Relaxed structures from a DFT study of an adlayer of Cp on Co/Si-terminated CoSi2(110)

They can include metastable forms and reference structures, such as a clean host or a free molecule. Learned potentials proposed many of the starting structures, and made any amorphous part.

A slab (C5Co30H5Si60), relaxed in rev-vdW-DF2 with the first 54 atoms held:
100
Lattice="11.3475 0 0 -3.7825 10.6985 0 0 0 25" pbc="T T F"
Co 0 0 6
Si 6.935 0.446 6
Si 9.456 1.337 6
Co 5.043 1.783 6
Si 0.63 2.229 6
Si 3.152 3.12 6
Co -1.261 3.566 6
Si 5.674 4.012 6
Si 8.195 4.904 6
Co 3.783 5.349 6
Si -0.63 5.795 6
Si 1.891 6.687 6
Co -2.522 7.132 6
Si 4.413 7.578 6
Si 6.935 8.47 6
Co 2.522 8.915 6
Si -1.891 9.361 6
Si 0.63 10.253 6
Si 1.261 0.446 7.891
Co 8.195 0.892 7.891
Si 3.783 1.337 7.891
Si 6.304 2.229 7.891
Co 1.891 2.675 7.891
Si 8.826 3.12 7.891
Si 0 4.012 7.891
Co 6.935 4.458 7.891
Si 2.522 4.904 7.891
Si 5.043 5.795 7.891
Co 0.63 6.241 7.891
Si 7.565 6.687 7.891
Si -1.261 7.578 7.891
Co 5.674 8.024 7.891
Si 1.261 8.47 7.891
Si 3.782 9.361 7.891
Co -0.63 9.807 7.891
Si 6.304 10.253 7.891
Co 0 0 9.783
Si 6.935 0.446 9.783
Si 9.456 1.337 9.783
Co 5.043 1.783 9.783
Si 0.63 2.229 9.783
Si 3.152 3.12 9.783
Co -1.261 3.566 9.783
Si 5.674 4.012 9.783
Si 8.195 4.904 9.783
Co 3.783 5.349 9.783
Si -0.63 5.795 9.783
Si 1.891 6.687 9.783
Co -2.522 7.132 9.783
Si 4.413 7.578 9.783
Si 6.935 8.47 9.783
Co 2.522 8.915 9.783
Si -1.891 9.361 9.783
Si 0.63 10.253 9.783
Co 6.917 4.47 11.623
Co 0.618 6.233 11.609
Co 5.678 8.016 11.611
Co -0.627 9.799 11.624
Si 1.252 0.418 11.722
Co 8.196 0.88 11.718
Si 3.798 1.321 11.689
Si 6.29 2.247 11.692
Co 1.897 2.686 11.71
Si 8.8 3.156 11.666
Si -0.044 4.027 11.73
Si 2.527 4.941 11.692
Si 5.026 5.803 11.709
Si 7.577 6.693 11.689
Si -1.273 7.569 11.686
Si 1.265 8.454 11.705
Si 3.775 9.321 11.697
Si 6.324 10.209 11.668
Si 9.562 1.37 13.36
Si 6.821 0.361 13.467
Si 0.7 2.258 13.517
Si 3.259 3.202 13.465
Si 8.147 4.923 13.535
Co -2.517 7.134 13.548
Si 6.915 8.425 13.55
Si -1.862 9.375 13.539
Co 5.047 1.786 13.563
Si 5.71 4.052 13.583
Co 3.767 5.425 13.584
Si -0.602 5.803 13.556
Si 1.758 6.611 13.59
Si 4.533 7.637 13.584
Co 2.53 8.83 13.581
Si 0.592 10.217 13.573
Co 11.322 0.004 13.666
Co 10.046 3.541 13.669
C 10.127 0.758 15.37
C 9.608 2.204 15.371
C 0.643 2.242 15.512
C 0.212 0.807 15.564
C -0.601 3.077 15.566
H 8.611 2.409 15.765
H 5.706 10.663 15.763
H 0.772 0.06 16.128
H 1.526 2.557 16.073
H -0.643 4.008 16.13

A slab (C5Co30H5Si60), relaxed in rev-vdW-DF2 with the first 54 atoms held:
100
Lattice="11.3475 0 0 -3.7825 10.6985 0 0 0 25" pbc="T T F"
Co 0 0 6
Si 6.935 0.446 6
Si 9.456 1.337 6
Co 5.043 1.783 6
Si 0.63 2.229 6
Si 3.152 3.12 6
Co -1.261 3.566 6
Si 5.674 4.012 6
Si 8.195 4.904 6
Co 3.783 5.349 6
Si -0.63 5.795 6
Si 1.891 6.687 6
Co -2.522 7.132 6
Si 4.413 7.578 6
Si 6.935 8.47 6
Co 2.522 8.915 6
Si -1.891 9.361 6
Si 0.63 10.253 6
Si 1.261 0.446 7.891
Co 8.195 0.892 7.891
Si 3.783 1.337 7.891
Si 6.304 2.229 7.891
Co 1.891 2.675 7.891
Si 8.826 3.12 7.891
Si 0 4.012 7.891
Co 6.935 4.458 7.891
Si 2.522 4.904 7.891
Si 5.043 5.795 7.891
Co 0.63 6.241 7.891
Si 7.565 6.687 7.891
Si -1.261 7.578 7.891
Co 5.674 8.024 7.891
Si 1.261 8.47 7.891
Si 3.782 9.361 7.891
Co -0.63 9.807 7.891
Si 6.304 10.253 7.891
Co 0 0 9.783
Si 6.935 0.446 9.783
Si 9.456 1.337 9.783
Co 5.043 1.783 9.783
Si 0.63 2.229 9.783
Si 3.152 3.12 9.783
Co -1.261 3.566 9.783
Si 5.674 4.012 9.783
Si 8.195 4.904 9.783
Co 3.783 5.349 9.783
Si -0.63 5.795 9.783
Si 1.891 6.687 9.783
Co -2.522 7.132 9.783
Si 4.413 7.578 9.783
Si 6.935 8.47 9.783
Co 2.522 8.915 9.783
Si -1.891 9.361 9.783
Si 0.63 10.253 9.783
Co 8.2 0.883 11.612
Co 1.894 2.667 11.624
Co 5.657 8.036 11.623
Co -0.642 9.799 11.61
Si 1.249 0.437 11.685
Si 3.787 1.322 11.705
Si 6.296 2.189 11.697
Si 8.845 3.076 11.667
Si -0.009 3.983 11.721
Co 6.935 4.447 11.718
Si 2.537 4.887 11.69
Si 5.028 5.813 11.693
Co 0.635 6.251 11.709
Si 7.539 6.722 11.665
Si -1.304 7.594 11.729
Si 1.267 8.506 11.692
Si 3.765 9.368 11.709
Si 6.317 10.259 11.688
Si 8.303 4.937 13.358
Co 0.005 0.002 13.548
Si 9.435 1.292 13.55
Si 0.659 2.243 13.539
Si 5.561 3.93 13.465
Si -0.561 5.824 13.518
Si 1.996 6.763 13.466
Si 6.887 8.489 13.535
Si 7.047 0.501 13.582
Co 5.05 1.704 13.582
Si 3.111 3.086 13.573
Co 3.785 5.351 13.565
Si 4.451 7.616 13.582
Co 2.509 8.984 13.585
Si -1.861 9.37 13.556
Si 0.504 10.18 13.587
Co 10.062 3.57 13.666
Co 8.785 7.108 13.667
C 8.866 4.322 15.37
C 8.34 5.765 15.368
C -0.627 5.818 15.515
C -1.049 4.38 15.564
C -1.876 6.645 15.567
H 8.233 3.526 15.762
H 7.34 5.966 15.756
H -0.484 3.636 16.126
H 0.254 6.138 16.078
H -1.926 7.575 16.133

A slab (C5Co30H5Si60), relaxed in rev-vdW-DF2 with the first 54 atoms held:
100
Lattice="11.3475 0 0 -3.7825 10.6985 0 0 0 25" pbc="T T F"
Co 0 0 6
Si 6.935 0.446 6
Si 9.456 1.337 6
Co 5.043 1.783 6
Si 0.63 2.229 6
Si 3.152 3.12 6
Co -1.261 3.566 6
Si 5.674 4.012 6
Si 8.195 4.904 6
Co 3.783 5.349 6
Si -0.63 5.795 6
Si 1.891 6.687 6
Co -2.522 7.132 6
Si 4.413 7.578 6
Si 6.935 8.47 6
Co 2.522 8.915 6
Si -1.891 9.361 6
Si 0.63 10.253 6
Si 1.261 0.446 7.891
Co 8.195 0.892 7.891
Si 3.783 1.337 7.891
Si 6.304 2.229 7.891
Co 1.891 2.675 7.891
Si 8.826 3.12 7.891
Si 0 4.012 7.891
Co 6.935 4.458 7.891
Si 2.522 4.904 7.891
Si 5.043 5.795 7.891
Co 0.63 6.241 7.891
Si 7.565 6.687 7.891
Si -1.261 7.578 7.891
Co 5.674 8.024 7.891
Si 1.261 8.47 7.891
Si 3.782 9.361 7.891
Co -0.63 9.807 7.891
Si 6.304 10.253 7.891
Co 0 0 9.783
Si 6.935 0.446 9.783
Si 9.456 1.337 9.783
Co 5.043 1.783 9.783
Si 0.63 2.229 9.783
Si 3.152 3.12 9.783
Co -1.261 3.566 9.783
Si 5.674 4.012 9.783
Si 8.195 4.904 9.783
Co 3.783 5.349 9.783
Si -0.63 5.795 9.783
Si 1.891 6.687 9.783
Co -2.522 7.132 9.783
Si 4.413 7.578 9.783
Si 6.935 8.47 9.783
Co 2.522 8.915 9.783
Si -1.891 9.361 9.783
Si 0.63 10.253 9.783
Co 8.217 0.895 11.597
Co 6.94 4.452 11.627
Co 0.629 6.248 11.643
Co 5.67 8.038 11.629
Co -0.637 9.795 11.619
Si 1.256 0.397 11.7
Si 3.802 1.309 11.688
Si 6.315 2.211 11.694
Co 1.876 2.668 11.731
Si 8.852 3.138 11.73
Si -0.03 4.047 11.698
Si 2.529 4.926 11.688
Si 5.048 5.801 11.688
Si 7.563 6.691 11.69
Si -1.283 7.575 11.694
Si 1.271 8.483 11.708
Si 3.768 9.379 11.703
Si 6.34 10.253 11.733
Si 0.496 2.182 13.372
Si 3.304 3.157 13.435
Si 9.352 1.299 13.52
Si 8.162 4.888 13.543
Si -0.636 5.832 13.531
Si 1.89 6.702 13.55
Si 7.044 0.47 13.605
Co 5.082 1.737 13.559
Si 5.723 4.01 13.565
Co 3.803 5.375 13.557
Co 8.805 7.129 13.554
Si 4.434 7.626 13.553
Si 6.889 8.461 13.555
Co 2.513 8.958 13.575
Si -1.854 9.342 13.553
Si 0.543 10.222 13.573
Co 0.002 0.021 13.699
Co -1.248 3.555 13.698
C 0.779 1.477 15.363
C 0.264 2.899 15.371
H 1.843 1.273 15.497
H 0.954 3.734 15.511
C 11.072 0.665 15.935
C 10.285 2.842 15.948
C 9.995 1.506 16.293
H 9.709 3.71 16.268
H 7.408 10.33 16.257
H 9.068 1.167 16.752

A slab (C5Co30H5Si60), relaxed in rev-vdW-DF2 with the first 54 atoms held:
100
Lattice="11.3475 0 0 -3.7825 10.6985 0 0 0 25" pbc="T T F"
Co 0 0 6
Si 6.935 0.446 6
Si 9.456 1.337 6
Co 5.043 1.783 6
Si 0.63 2.229 6
Si 3.152 3.12 6
Co -1.261 3.566 6
Si 5.674 4.012 6
Si 8.195 4.904 6
Co 3.783 5.349 6
Si -0.63 5.795 6
Si 1.891 6.687 6
Co -2.522 7.132 6
Si 4.413 7.578 6
Si 6.935 8.47 6
Co 2.522 8.915 6
Si -1.891 9.361 6
Si 0.63 10.253 6
Si 1.261 0.446 7.891
Co 8.195 0.892 7.891
Si 3.783 1.337 7.891
Si 6.304 2.229 7.891
Co 1.891 2.675 7.891
Si 8.826 3.12 7.891
Si 0 4.012 7.891
Co 6.935 4.458 7.891
Si 2.522 4.904 7.891
Si 5.043 5.795 7.891
Co 0.63 6.241 7.891
Si 7.565 6.687 7.891
Si -1.261 7.578 7.891
Co 5.674 8.024 7.891
Si 1.261 8.47 7.891
Si 3.782 9.361 7.891
Co -0.63 9.807 7.891
Si 6.304 10.253 7.891
Co 0 0 9.783
Si 6.935 0.446 9.783
Si 9.456 1.337 9.783
Co 5.043 1.783 9.783
Si 0.63 2.229 9.783
Si 3.152 3.12 9.783
Co -1.261 3.566 9.783
Si 5.674 4.012 9.783
Si 8.195 4.904 9.783
Co 3.783 5.349 9.783
Si -0.63 5.795 9.783
Si 1.891 6.687 9.783
Co -2.522 7.132 9.783
Si 4.413 7.578 9.783
Si 6.935 8.47 9.783
Co 2.522 8.915 9.783
Si -1.891 9.361 9.783
Si 0.63 10.253 9.783
Si 7.457 6.638 11.522
Co 8.204 0.889 11.637
Si 3.761 1.417 11.645
Co 1.831 2.626 11.62
Co 6.964 4.434 11.594
Si 1.251 0.4 11.707
Si 6.329 2.237 11.682
Si 8.838 3.117 11.686
Si -0.009 4.007 11.692
Si 2.503 4.838 11.67
Si 5.046 5.753 11.677
Si -1.285 7.626 11.681
Co 5.636 8.011 11.659
Si 1.281 8.448 11.697
Si 3.748 9.367 11.737
Co -0.559 9.847 11.717
Si 6.282 10.218 11.68
Co 0.613 6.242 11.776
Co 8.356 7.382 13.343
Si 0.797 10.494 13.382
Si 9.499 1.276 13.547
Co 4.993 2.02 13.535
Co 10.071 3.601 13.517
Co 3.892 5.103 13.517
Si 6.979 0.578 13.594
Si 0.566 2.102 13.577
Si 2.918 3.018 13.601
Si 8.172 5.053 13.584
Si -0.917 6.034 13.575
Si 2.029 6.496 13.57
Si 4.33 7.47 13.562
Si -1.7 9.263 13.618
Co 7.582 10.441 13.553
Si 5.964 4.124 13.651
Co 2.429 8.965 13.65
Si 6.452 8.464 13.902
C -0.301 7.034 15.136
C -0.531 8.601 15.091
C 0.872 9.225 15.175
C 1.222 6.825 15.293
C 1.856 8.185 15.432
H 0.974 10.121 15.806
H -0.841 6.621 16.004
H -1.072 8.901 16.006
H 1.501 6.093 16.061
H 2.685 8.345 16.128

A slab (C10Co30H10Si60), relaxed in rev-vdW-DF2 with the first 54 atoms held:
110
Lattice="11.3475 0 0 -3.7825 10.6985 0 0 0 25" pbc="T T F"
Co 0 0 6
Si 6.935 0.446 6
Si 9.456 1.337 6
Co 5.043 1.783 6
Si 0.63 2.229 6
Si 3.152 3.12 6
Co -1.261 3.566 6
Si 5.674 4.012 6
Si 8.195 4.904 6
Co 3.783 5.349 6
Si -0.63 5.795 6
Si 1.891 6.687 6
Co -2.522 7.132 6
Si 4.413 7.578 6
Si 6.935 8.47 6
Co 2.522 8.915 6
Si -1.891 9.361 6
Si 0.63 10.253 6
Si 1.261 0.446 7.891
Co 8.195 0.892 7.891
Si 3.783 1.337 7.891
Si 6.304 2.229 7.891
Co 1.891 2.675 7.891
Si 8.826 3.12 7.891
Si 0 4.012 7.891
Co 6.935 4.458 7.891
Si 2.522 4.904 7.891
Si 5.043 5.795 7.891
Co 0.63 6.241 7.891
Si 7.565 6.687 7.891
Si -1.261 7.578 7.891
Co 5.674 8.024 7.891
Si 1.261 8.47 7.891
Si 3.782 9.361 7.891
Co -0.63 9.807 7.891
Si 6.304 10.253 7.891
Co 0 0 9.783
Si 6.935 0.446 9.783
Si 9.456 1.337 9.783
Co 5.043 1.783 9.783
Si 0.63 2.229 9.783
Si 3.152 3.12 9.783
Co -1.261 3.566 9.783
Si 5.674 4.012 9.783
Si 8.195 4.904 9.783
Co 3.783 5.349 9.783
Si -0.63 5.795 9.783
Si 1.891 6.687 9.783
Co -2.522 7.132 9.783
Si 4.413 7.578 9.783
Si 6.935 8.47 9.783
Co 2.522 8.915 9.783
Si -1.891 9.361 9.783
Si 0.63 10.253 9.783
Co 6.92 4.476 11.609
Co -0.645 9.825 11.608
Si 1.236 0.418 11.729
Co 8.185 0.88 11.697
Si 3.808 1.331 11.68
Si 6.286 2.253 11.675
Co 1.886 2.669 11.704
Si 8.795 3.155 11.663
Si -0.046 4.002 11.716
Si 2.536 4.886 11.654
Si 5.018 5.767 11.73
Co 0.62 6.229 11.697
Si 7.59 6.68 11.68
Si -1.279 7.603 11.675
Co 5.669 8.019 11.704
Si 1.23 8.504 11.663
Si 3.736 9.352 11.716
Si 6.318 10.235 11.654
Si 9.518 1.356 13.374
Si 3.253 3.154 13.441
Si 1.953 6.705 13.373
Si 7.036 8.503 13.441
Si 6.844 0.39 13.48
Si 0.693 2.26 13.52
Si -0.721 5.739 13.481
Si 4.476 7.609 13.52
Co 5.062 1.808 13.555
Si 5.747 4.046 13.576
Si 8.114 4.942 13.566
Co -2.503 7.157 13.555
Si -1.817 9.396 13.576
Si 0.548 10.291 13.567
Co 11.31 0.025 13.679
Co 10.032 3.524 13.657
Co 3.745 5.375 13.679
Co 2.467 8.873 13.657
C 10.142 0.768 15.381
C 9.593 2.205 15.367
C 2.578 6.118 15.383
C 2.03 7.555 15.369
C 0.63 2.297 15.51
C 4.413 7.647 15.511
C 0.23 0.848 15.563
C -0.635 3.104 15.568
C 4.013 6.197 15.564
C 3.148 8.454 15.568
H 8.594 2.395 15.764
H 1.96 5.328 15.812
H 1.031 7.744 15.766
H 5.741 10.677 15.81
H 0.81 0.119 16.13
H 1.503 2.622 16.084
H 4.594 5.468 16.129
H 5.286 7.971 16.084
H -0.71 4.021 16.154
H 3.074 9.371 16.153

A slab (C10Co30H10Si60), relaxed in rev-vdW-DF2 with the first 54 atoms held:
110
Lattice="11.3475 0 0 -3.7825 10.6985 0 0 0 25" pbc="T T F"
Co 0 0 6
Si 6.935 0.446 6
Si 9.456 1.337 6
Co 5.043 1.783 6
Si 0.63 2.229 6
Si 3.152 3.12 6
Co -1.261 3.566 6
Si 5.674 4.012 6
Si 8.195 4.904 6
Co 3.783 5.349 6
Si -0.63 5.795 6
Si 1.891 6.687 6
Co -2.522 7.132 6
Si 4.413 7.578 6
Si 6.935 8.47 6
Co 2.522 8.915 6
Si -1.891 9.361 6
Si 0.63 10.253 6
Si 1.261 0.446 7.891
Co 8.195 0.892 7.891
Si 3.783 1.337 7.891
Si 6.304 2.229 7.891
Co 1.891 2.675 7.891
Si 8.826 3.12 7.891
Si 0 4.012 7.891
Co 6.935 4.458 7.891
Si 2.522 4.904 7.891
Si 5.043 5.795 7.891
Co 0.63 6.241 7.891
Si 7.565 6.687 7.891
Si -1.261 7.578 7.891
Co 5.674 8.024 7.891
Si 1.261 8.47 7.891
Si 3.782 9.361 7.891
Co -0.63 9.807 7.891
Si 6.304 10.253 7.891
Co 0 0 9.783
Si 6.935 0.446 9.783
Si 9.456 1.337 9.783
Co 5.043 1.783 9.783
Si 0.63 2.229 9.783
Si 3.152 3.12 9.783
Co -1.261 3.566 9.783
Si 5.674 4.012 9.783
Si 8.195 4.904 9.783
Co 3.783 5.349 9.783
Si -0.63 5.795 9.783
Si 1.891 6.687 9.783
Co -2.522 7.132 9.783
Si 4.413 7.578 9.783
Si 6.935 8.47 9.783
Co 2.522 8.915 9.783
Si -1.891 9.361 9.783
Si 0.63 10.253 9.783
Si 7.439 6.678 11.466
Co 8.218 0.869 11.614
Si 3.771 1.348 11.634
Co 6.981 4.461 11.632
Si 5.057 5.784 11.636
Si 1.257 0.384 11.706
Si 6.35 2.228 11.655
Co 1.853 2.658 11.698
Si 8.866 3.108 11.728
Si -0.04 4.036 11.712
Si 2.525 4.898 11.662
Si -1.33 7.544 11.705
Co 5.627 8.041 11.672
Si 1.266 8.445 11.709
Co -0.643 9.778 11.733
Si 6.35 10.242 11.733
Co 0.604 6.233 11.761
Si 3.73 9.371 11.75
Si 0.503 2.158 13.347
Co 8.409 6.981 13.331
Si 3.308 3.175 13.391
Si 0.726 10.375 13.384
Si 9.388 1.265 13.505
Co 5.103 1.814 13.485
Co 3.904 5.352 13.477
Si 2.012 6.597 13.544
Si 7 0.485 13.606
Si 5.756 4.021 13.565
Si 8.192 4.736 13.639
Si -0.884 5.867 13.554
Si 4.369 7.616 13.61
Si -1.919 9.092 13.599
Co 0.024 0.008 13.724
Co 10.101 3.483 13.705
Si 6.819 8.561 13.652
Co 2.424 8.954 13.702
C -0.351 6.922 15.113
C -0.675 8.477 15.059
C 0.703 9.186 15.138
C 0.83 1.473 15.298
C 0.304 2.914 15.294
C 1.178 6.806 15.279
H 1.9 1.303 15.445
H 1.014 3.734 15.434
C 1.744 8.192 15.442
H 0.742 10.065 15.801
C -0.993 2.862 15.945
C -0.201 0.681 15.95
H 1.504 6.074 16.03
H -0.873 6.486 15.984
H -1.21 8.741 15.99
H 2.497 8.393 16.209
C 10.088 1.531 16.332
H 9.806 3.731 16.304
H 7.504 10.365 16.316
H 9.182 1.203 16.84

A slab (C10Co30H10Si60), relaxed in rev-vdW-DF2 with the first 54 atoms held:
110
Lattice="11.3475 0 0 -3.7825 10.6985 0 0 0 25" pbc="T T F"
Co 0 0 6
Si 6.935 0.446 6
Si 9.456 1.337 6
Co 5.043 1.783 6
Si 0.63 2.229 6
Si 3.152 3.12 6
Co -1.261 3.566 6
Si 5.674 4.012 6
Si 8.195 4.904 6
Co 3.783 5.349 6
Si -0.63 5.795 6
Si 1.891 6.687 6
Co -2.522 7.132 6
Si 4.413 7.578 6
Si 6.935 8.47 6
Co 2.522 8.915 6
Si -1.891 9.361 6
Si 0.63 10.253 6
Si 1.261 0.446 7.891
Co 8.195 0.892 7.891
Si 3.783 1.337 7.891
Si 6.304 2.229 7.891
Co 1.891 2.675 7.891
Si 8.826 3.12 7.891
Si 0 4.012 7.891
Co 6.935 4.458 7.891
Si 2.522 4.904 7.891
Si 5.043 5.795 7.891
Co 0.63 6.241 7.891
Si 7.565 6.687 7.891
Si -1.261 7.578 7.891
Co 5.674 8.024 7.891
Si 1.261 8.47 7.891
Si 3.782 9.361 7.891
Co -0.63 9.807 7.891
Si 6.304 10.253 7.891
Co 0 0 9.783
Si 6.935 0.446 9.783
Si 9.456 1.337 9.783
Co 5.043 1.783 9.783
Si 0.63 2.229 9.783
Si 3.152 3.12 9.783
Co -1.261 3.566 9.783
Si 5.674 4.012 9.783
Si 8.195 4.904 9.783
Co 3.783 5.349 9.783
Si -0.63 5.795 9.783
Si 1.891 6.687 9.783
Co -2.522 7.132 9.783
Si 4.413 7.578 9.783
Si 6.935 8.47 9.783
Co 2.522 8.915 9.783
Si -1.891 9.361 9.783
Si 0.63 10.253 9.783
Si 7.446 6.684 11.519
Si 3.771 1.357 11.63
Co 6.952 4.459 11.602
Si 5.051 5.787 11.644
Si 1.238 0.404 11.745
Co 8.219 0.873 11.71
Si 6.323 2.241 11.663
Co 1.87 2.667 11.683
Si 8.828 3.136 11.672
Si -0.037 4.019 11.745
Si 2.529 4.9 11.656
Co 0.613 6.235 11.745
Si -1.318 7.555 11.7
Co 5.594 8.038 11.652
Si 1.254 8.448 11.705
Si 3.71 9.357 11.749
Co -0.644 9.789 11.706
Si 6.334 10.207 11.672
Si 9.564 1.334 13.386
Si 3.276 3.178 13.414
Co 8.483 7.027 13.357
Si 0.676 10.378 13.392
Si 6.892 0.45 13.519
Co 5.072 1.824 13.505
Si 0.685 2.235 13.485
Co 3.893 5.349 13.483
Si -0.843 5.831 13.533
Si 1.996 6.582 13.548
Si 5.76 4.028 13.565
Si 8.159 4.81 13.59
Si 4.356 7.615 13.611
Si 6.813 8.491 13.61
Si -1.909 9.167 13.581
Co 10.053 3.499 13.669
Co 2.39 8.952 13.707
Co 7.55 10.667 13.696
C -0.374 6.921 15.097
C -0.696 8.483 15.05
C 0.684 9.182 15.146
C 1.155 6.803 15.279
C 10.189 0.75 15.403
C 9.668 2.2 15.389
C 0.703 2.233 15.467
C -0.54 3.08 15.548
C 1.722 8.187 15.451
C 0.277 0.793 15.573
H 8.683 2.404 15.81
H 0.72 10.063 15.805
H 5.772 10.669 15.828
H 1.605 2.559 15.991
H 1.47 6.063 16.027
H -0.908 6.486 15.961
H -1.237 8.735 15.981
H -0.568 3.994 16.145
H 0.83 0.078 16.185
H 2.47 8.384 16.224

A slab (C10Co30H10Si60), relaxed in rev-vdW-DF2 with the first 54 atoms held:
110
Lattice="11.3475 0 0 -3.7825 10.6985 0 0 0 25" pbc="T T F"
Co 0 0 6
Si 6.935 0.446 6
Si 9.456 1.337 6
Co 5.043 1.783 6
Si 0.63 2.229 6
Si 3.152 3.12 6
Co -1.261 3.566 6
Si 5.674 4.012 6
Si 8.195 4.904 6
Co 3.783 5.349 6
Si -0.63 5.795 6
Si 1.891 6.687 6
Co -2.522 7.132 6
Si 4.413 7.578 6
Si 6.935 8.47 6
Co 2.522 8.915 6
Si -1.891 9.361 6
Si 0.63 10.253 6
Si 1.261 0.446 7.891
Co 8.195 0.892 7.891
Si 3.783 1.337 7.891
Si 6.304 2.229 7.891
Co 1.891 2.675 7.891
Si 8.826 3.12 7.891
Si 0 4.012 7.891
Co 6.935 4.458 7.891
Si 2.522 4.904 7.891
Si 5.043 5.795 7.891
Co 0.63 6.241 7.891
Si 7.565 6.687 7.891
Si -1.261 7.578 7.891
Co 5.674 8.024 7.891
Si 1.261 8.47 7.891
Si 3.782 9.361 7.891
Co -0.63 9.807 7.891
Si 6.304 10.253 7.891
Co 0 0 9.783
Si 6.935 0.446 9.783
Si 9.456 1.337 9.783
Co 5.043 1.783 9.783
Si 0.63 2.229 9.783
Si 3.152 3.12 9.783
Co -1.261 3.566 9.783
Si 5.674 4.012 9.783
Si 8.195 4.904 9.783
Co 3.783 5.349 9.783
Si -0.63 5.795 9.783
Si 1.891 6.687 9.783
Co -2.522 7.132 9.783
Si 4.413 7.578 9.783
Si 6.935 8.47 9.783
Co 2.522 8.915 9.783
Si -1.891 9.361 9.783
Si 0.63 10.253 9.783
Si -1.152 7.578 11.477
Si 3.763 1.303 11.64
Co 0.655 6.218 11.642
Si 3.767 9.381 11.644
Co -0.677 9.785 11.637
Si 1.223 0.441 11.727
Co 8.218 0.895 11.684
Si 6.307 2.229 11.658
Co 1.918 2.704 11.737
Si 8.816 3.159 11.669
Si -0.026 4.013 11.715
Si 2.569 4.937 11.729
Si 5.048 5.79 11.705
Si 7.635 6.712 11.704
Co 5.688 8.017 11.73
Si 1.255 8.468 11.663
Si 6.323 10.214 11.674
Co 6.948 4.484 11.756
Si 9.56 1.38 13.335
Si 6.806 0.4 13.423
Co -2.125 7.291 13.354
Si 4.266 7.625 13.388
Co 4.976 1.721 13.479
Si 3.257 3.216 13.523
Si 8.329 5.142 13.549
Co 2.449 8.909 13.518
Si 0.559 10.226 13.547
Si 0.705 2.249 13.553
Co 10.082 3.532 13.643
Si 5.689 3.87 13.552
Si -0.531 5.695 13.605
Si 1.833 6.68 13.595
Si 7.095 8.296 13.591
Si -1.922 9.511 13.618
Co 11.296 0.013 13.682
Co 3.852 5.44 13.707
C 7.268 5.637 15.118
C 5.021 6.723 15.144
C 6.537 7.045 15.063
C 10.032 0.749 15.306
C 9.52 2.218 15.292
C 6.157 4.581 15.293
C 4.844 5.296 15.458
C 0.107 0.79 15.59
C 0.55 2.227 15.55
C -0.692 3.076 15.573
H 8.514 2.411 15.67
H 5.581 10.678 15.7
H 4.434 7.382 15.803
H 6.371 3.808 16.044
H 7.958 5.63 15.98
H 6.788 7.595 15.99
H 0.608 0.061 16.227
H 1.411 2.53 16.153
H -0.761 3.965 16.201
H 4.14 4.986 16.236

A slab (C15Co30H15Si60), relaxed in rev-vdW-DF2 with the first 54 atoms held:
120
Lattice="11.3475 0 0 -3.7825 10.6985 0 0 0 25" pbc="T T F"
Co 0 0 6
Si 6.935 0.446 6
Si 9.456 1.337 6
Co 5.043 1.783 6
Si 0.63 2.229 6
Si 3.152 3.12 6
Co -1.261 3.566 6
Si 5.674 4.012 6
Si 8.195 4.904 6
Co 3.783 5.349 6
Si -0.63 5.795 6
Si 1.891 6.687 6
Co -2.522 7.132 6
Si 4.413 7.578 6
Si 6.935 8.47 6
Co 2.522 8.915 6
Si -1.891 9.361 6
Si 0.63 10.253 6
Si 1.261 0.446 7.891
Co 8.195 0.892 7.891
Si 3.783 1.337 7.891
Si 6.304 2.229 7.891
Co 1.891 2.675 7.891
Si 8.826 3.12 7.891
Si 0 4.012 7.891
Co 6.935 4.458 7.891
Si 2.522 4.904 7.891
Si 5.043 5.795 7.891
Co 0.63 6.241 7.891
Si 7.565 6.687 7.891
Si -1.261 7.578 7.891
Co 5.674 8.024 7.891
Si 1.261 8.47 7.891
Si 3.782 9.361 7.891
Co -0.63 9.807 7.891
Si 6.304 10.253 7.891
Co 0 0 9.783
Si 6.935 0.446 9.783
Si 9.456 1.337 9.783
Co 5.043 1.783 9.783
Si 0.63 2.229 9.783
Si 3.152 3.12 9.783
Co -1.261 3.566 9.783
Si 5.674 4.012 9.783
Si 8.195 4.904 9.783
Co 3.783 5.349 9.783
Si -0.63 5.795 9.783
Si 1.891 6.687 9.783
Co -2.522 7.132 9.783
Si 4.413 7.578 9.783
Si 6.935 8.47 9.783
Co 2.522 8.915 9.783
Si -1.891 9.361 9.783
Si 0.63 10.253 9.783
Si 1.29 0.416 11.637
Si 3.768 1.343 11.622
Si 6.319 2.219 11.638
Si 0.004 4.049 11.646
Si 2.513 4.911 11.65
Si 5.071 5.787 11.644
Si 7.493 6.674 11.579
Co 8.21 0.874 11.71
Co 1.895 2.677 11.677
Si 8.883 3.08 11.66
Co 6.983 4.444 11.685
Co 5.644 8.054 11.736
Si 1.282 8.461 11.683
Si 3.722 9.369 11.707
Co -0.657 9.74 11.714
Si 6.343 10.288 11.667
Co 0.594 6.271 11.757
Si -1.374 7.526 11.752
Si 0.568 2.193 13.327
Si 3.304 3.198 13.438
Si 8.323 4.752 13.431
Si 6.976 8.647 13.433
Si 0.684 10.348 13.361
Si 6.879 0.451 13.512
Si 9.464 1.302 13.496
Co 5.05 1.784 13.473
Co 3.91 5.385 13.496
Si 2.03 6.616 13.519
Co 0.111 0.013 13.639
Co -1.198 3.541 13.624
Si 5.755 3.954 13.567
Si -0.801 5.876 13.559
Co 8.352 6.949 13.643
Si 4.349 7.694 13.615
Si -1.851 9.135 13.618
Co 2.407 8.95 13.692
C -0.315 6.924 15.13
C -0.646 8.473 15.082
C 0.73 9.186 15.14
C 6.242 4.952 15.215
C 5.001 5.839 15.161
C 7.455 5.884 15.176
C 5.431 7.301 15.236
C 6.966 7.311 15.17
C 0.6 1.379 15.278
C 0.049 2.836 15.283
C 1.218 6.811 15.276
C 1.784 8.201 15.447
C 10.833 0.485 15.544
C 9.565 1.304 15.477
C 9.969 2.761 15.533
H 1.606 1.219 15.672
H 0.692 3.618 15.693
H 0.768 10.077 15.785
H 4.205 5.569 15.878
H 8.213 5.666 15.943
H 7.437 7.956 15.926
H 1.551 6.068 16.015
H -0.822 6.477 16.004
H -1.176 8.739 16.017
H 8.699 0.978 16.061
H 6.283 4.275 16.084
H 5.073 7.855 16.119
H 9.451 3.462 16.193
H 2.508 8.401 16.245
H 7.137 10.332 16.223
